Relaxed structures: amorphous Al67Zr27Hf6 oxide

A learned potential made each cell by melting and quenching, and DFT then relaxed it at 0 K.

A cell of the glass, with its volume free (Al26Hf2O63Zr10), relaxed in r2SCAN+rVV10:
101
Lattice="10.4547 0 0 0 10.4547 0 0 0 10.4547" pbc="T T T"
O 0.036 2.614 0.143
Al 7.277 4.168 0.413
O 8.258 5.577 0.351
Zr 1.597 9.757 0.382
O 3.658 6.223 0.789
O 8.231 8.358 0.764
Zr 7.035 10.082 0.888
Zr 4.991 2.424 1.057
Zr 1.638 2.961 1.143
O 8.747 1.001 1.286
O 3.273 9.191 1.375
O 10.409 6.163 1.625
Al 9.751 7.831 1.621
O 5.711 8.429 1.573
O 5.433 0.628 1.668
O 6.763 3.29 1.862
O 1.514 1.044 1.959
O 0.105 9.355 2.017
O 3.61 2.75 2.435
Al 3.193 5.921 2.486
O 1.883 4.626 2.553
Al 9.399 0.113 2.652
O 7.74 9.95 2.915
O 9.525 3.753 3.008
Al 0.201 5.071 2.971
Hf 4.468 9.102 3.069
O 8.827 7.414 3.15
O 4.491 5.164 3.456
O 3.145 7.412 3.479
Al 1.523 0.555 3.642
Zr 7.688 3.491 3.742
Al 7.472 8.423 3.682
Al 3.968 3.524 3.988
O 5.893 7.738 4.055
O 10.264 0.372 4.216
O 2.622 9.732 4.215
O 7.211 5.241 4.363
O 5.199 10.389 4.444
O 5.514 2.855 4.5
O 0.373 5.922 4.452
Al 5.658 6.035 4.524
Al 9.642 7.269 4.714
O 2.246 1.587 4.88
Al 2.314 7.995 4.984
O 0.55 8.338 5.137
O 8.42 8.792 5.145
O 7.992 2.303 5.382
O 2.941 3.94 5.419
Zr 5.897 1.283 5.706
Al 10.215 9.791 5.788
Al 2.856 0.103 5.99
Al 1.705 2.788 6.037
O 0.104 3.547 6.114
O 2.417 6.543 6.106
O 5.016 5.835 6.152
O 9.194 6.412 6.185
O 3.082 8.839 6.474
Zr 0.595 5.551 6.56
O 1.112 0.105 6.711
Al 3.496 5.082 6.68
Al 7.703 8.898 6.753
O 4.131 1.063 6.912
O 6.618 10.199 7.009
O 6.968 7.383 7.117
Zr 8.711 3.076 7.275
O 9.328 9.296 7.308
O 6.724 2.204 7.533
Al 8.251 6.133 7.601
O 1.973 2.296 7.686
Al 5.689 6.385 7.773
Al 2.557 7.727 7.77
O 2.111 4.914 7.878
O 6.926 4.926 7.866
O 4.353 3.876 7.971
O 0.794 7.269 8.03
O 9.574 4.901 8.149
O 9.729 1.767 8.237
Al 0.921 0.946 8.327
O 3.957 6.643 8.358
Al 6.292 0.515 8.597
Al 3.494 1.914 8.568
Al 6.015 3.434 8.622
Al 10.103 8.536 8.749
O 8.782 7.239 8.927
O 5.161 1.76 9.368
O 2.698 8.594 9.37
O 0.127 10.142 9.393
O 2.353 0.777 9.536
O 7.744 0.478 9.592
O 7.878 3.087 9.628
Hf 3.353 4.948 9.588
O 6.029 6.885 9.564
O 5.639 9.604 9.621
Zr 10.346 5.856 10.005
Al 9.027 1.691 10.063
O 5.585 4.213 10.242
Al 7.579 7.096 10.245
O 3.242 3.013 10.305
Zr 4.457 8.125 10.338
O 1.512 4.845 10.37
O 0.262 7.869 10.423

A cell of the glass, with its volume free (Al26Hf2O63Zr10), relaxed in r2SCAN+rVV10:
101
Lattice="10.3644 0 0 0 10.3644 0 0 0 10.3644" pbc="T T T"
Al 3.743 7.807 0.329
Al 4.516 0.79 0.379
Al 1.845 2.631 0.485
Zr 1.604 10.027 0.471
O 5.797 4.88 0.631
O 3.181 4.02 0.666
O 7.67 6.453 0.73
Al 9.227 7.203 0.848
O 9.218 8.974 0.86
O 0.517 3.843 0.973
O 5.279 7.466 1.214
O 3.66 9.562 1.206
Al 5.001 3.4 1.309
Al 7.452 4.712 1.337
O 2.748 6.672 1.399
O 1.262 1.38 1.684
O 5.926 0.189 1.778
O 6.803 2.995 1.855
O 4.113 1.806 1.962
O 1.13 9.068 2.245
Al 3.12 5.129 2.289
O 8.992 0.854 2.453
O 9.99 7.001 2.501
Al 10.336 4.236 2.571
O 8.664 4.77 2.642
Al 6.02 7.554 2.767
Al 4.424 10.052 2.8
Hf 7.06 1.325 2.896
O 4.393 4.044 2.971
Zr 1.617 7.27 2.981
O 7.699 7.964 2.978
Al 0.263 1.3 3.12
O 1.502 5.001 3.102
Zr 9.277 9.188 3.087
O 6.335 5.978 3.547
Al 3.942 2.251 3.69
O 0.182 2.901 3.698
O 3.509 6.265 3.771
O 5.281 8.822 3.777
O 3.464 0.438 4.121
Zr 8.442 6.272 4.108
O 5.626 1.751 4.287
O 0.186 10.356 4.306
Al 4.969 5.324 4.455
O 7.584 10.184 4.465
O 2.708 2.861 4.789
Al 1.217 3.933 4.882
O 10.049 5.043 4.898
O 1.833 7.864 4.916
O 9.42 8.019 4.93
Al 6.083 9.315 5.415
O 7.802 2.385 5.554
O 5.093 3.92 5.554
Al 2.863 6.606 5.706
O 7.756 5.556 5.847
Al 3.432 0.293 5.936
Al 8.134 0.669 5.945
O 4.626 6.342 5.935
Al 5.974 2.411 5.977
O 2.305 4.952 5.953
Zr 0.517 9.049 6.031
O 0.499 2.997 6.339
Al 3.482 3.612 6.316
Zr 8.99 3.974 6.34
O 4.481 9.292 6.309
O 6.719 7.975 6.362
O 4.215 1.776 6.639
O 1.842 0.238 6.739
O 6.664 0.23 6.808
O 9.562 0.228 6.795
O 2.705 7.387 7.355
Zr 8.173 7.056 7.489
Zr 4.816 7.507 7.565
O 0.035 7.844 7.567
Hf 0.493 1.546 7.755
O 6.288 2.784 7.755
O 9.297 5.294 7.822
O 3.715 3.683 8.148
O 9.075 2.673 8.177
Al 4.666 2.155 8.417
O 6.64 6.302 8.481
O 8.032 8.821 8.603
Al 6.463 9.898 8.58
Al 1.338 7.192 8.672
O 1.711 5.451 8.915
O 4.993 0.481 8.98
O 1.172 2.847 9.165
O 5.5 8.486 9.223
O 0.162 0.185 9.405
Zr 7.37 2.608 9.43
Zr 10.276 4.504 9.435
Al 3.275 4.878 9.377
O 4.221 6.386 9.474
O 7.625 0.642 9.677
Al 8.947 9.82 9.71
O 2.212 8.349 9.791
O 10.242 6.616 9.952
O 2.82 1.216 10.119
O 5.288 2.466 10.156
Al 6.049 6.52 10.19
O 8.406 4.04 10.332

A cell of the glass, with its volume free (Al26Hf2O63Zr10), relaxed in r2SCAN+rVV10:
101
Lattice="10.4497 0 0 0 10.4497 0 0 0 10.4497" pbc="T T T"
Al 9.034 5.836 0.019
O 2.984 4.483 0.084
O 1.439 8.156 0.308
Al 1.452 3.787 0.511
Al 2.737 0.965 0.629
O 9.503 2.125 0.624
Al 6.238 7.342 0.647
O 8.371 4.346 0.725
Al 5.553 1.844 0.984
O 4.433 7.455 1.104
O 1.574 2.155 1.223
Zr 10.147 8.92 1.164
O 6.568 0.418 1.339
Zr 4.163 5.445 1.441
O 9.694 6.862 1.381
O 7.261 8.532 1.533
O 2.992 9.888 1.485
Al 2.804 8.088 1.688
O 5.681 3.396 1.892
Al 7.112 4.408 1.859
O 0.687 4.46 1.957
O 2.392 6.362 2.039
O 6.26 5.97 2.074
Al 10.386 2.083 2.232
O 10.195 0.208 2.303
O 4.174 1.481 2.294
Al 0.615 6.305 2.423
Al 6.797 9.696 2.742
O 0.909 8.232 2.84
O 3.545 4.227 2.949
Al 3.792 10.35 3.002
Al 4.545 2.819 3.366
O 7.875 4.516 3.384
O 3.461 8.486 3.528
O 8.933 2.049 3.641
O 0.951 2.371 3.758
O 5.389 10.139 3.821
Al 9.404 0.355 3.9
Al 6.878 6.046 3.934
O 8.033 9.75 3.998
Zr 1.82 4.192 4.058
O 0.511 5.772 4.13
Al 1.689 9.078 4.192
O 2.658 0.167 4.291
O 6.18 7.647 4.293
O 5.919 2.364 4.416
O 8.394 6.696 4.568
Al 4.822 8.58 4.77
O 3.328 2.737 4.878
O 0.255 10.221 4.923
Zr 7.826 3.31 4.972
O 6.106 4.876 5.097
O 3.074 5.251 5.425
Al 6.025 0.903 5.465
Hf 1.687 1.48 5.496
Al 9.864 6.121 5.472
O 1.642 8.229 5.691
Zr 7.857 8.322 5.728
O 7.615 1.536 6.13
O 9.043 4.549 6.056
O 6.189 9.686 6.102
Zr 4.616 3.947 6.186
O 0.987 3.177 6.296
O 9.697 7.695 6.25
O 4.201 8.156 6.363
O 4.833 1.497 6.635
Al 0.239 9.161 6.615
Zr 2.683 6.771 6.655
O 0.76 5.817 6.821
O 8.994 9.81 6.965
O 1.327 0.296 7.094
O 6.84 7.382 7.326
O 6.255 3.625 7.536
O 4.654 5.67 7.455
Al 8.189 0.727 7.613
Zr 10.387 4.275 7.729
Hf 5.434 9.004 7.897
O 3.709 3.421 8.11
O 1.103 8.498 8.171
Zr 6.66 5.583 8.345
Zr 5.209 2.043 8.514
O 3.785 9.888 8.507
Al 2.07 9.97 8.466
O 6.73 0.237 8.606
O 9.159 1.837 8.601
O 8.484 4.435 8.731
O 2.654 6.388 8.71
Al 3.764 5.002 8.966
Al 1.21 7.167 9.315
O 0.779 3.265 9.38
O 0.044 5.882 9.47
Al 0.11 1.625 9.73
O 1.447 0.455 9.831
O 6.012 8.6 9.784
Al 8.324 3.008 9.935
O 5.257 5.401 9.933
O 7.515 6.574 10.01
O 6.63 2.478 10.057
O 8.966 9.696 10.234
O 4.197 1.581 10.265
Al 7.2 9.802 10.397
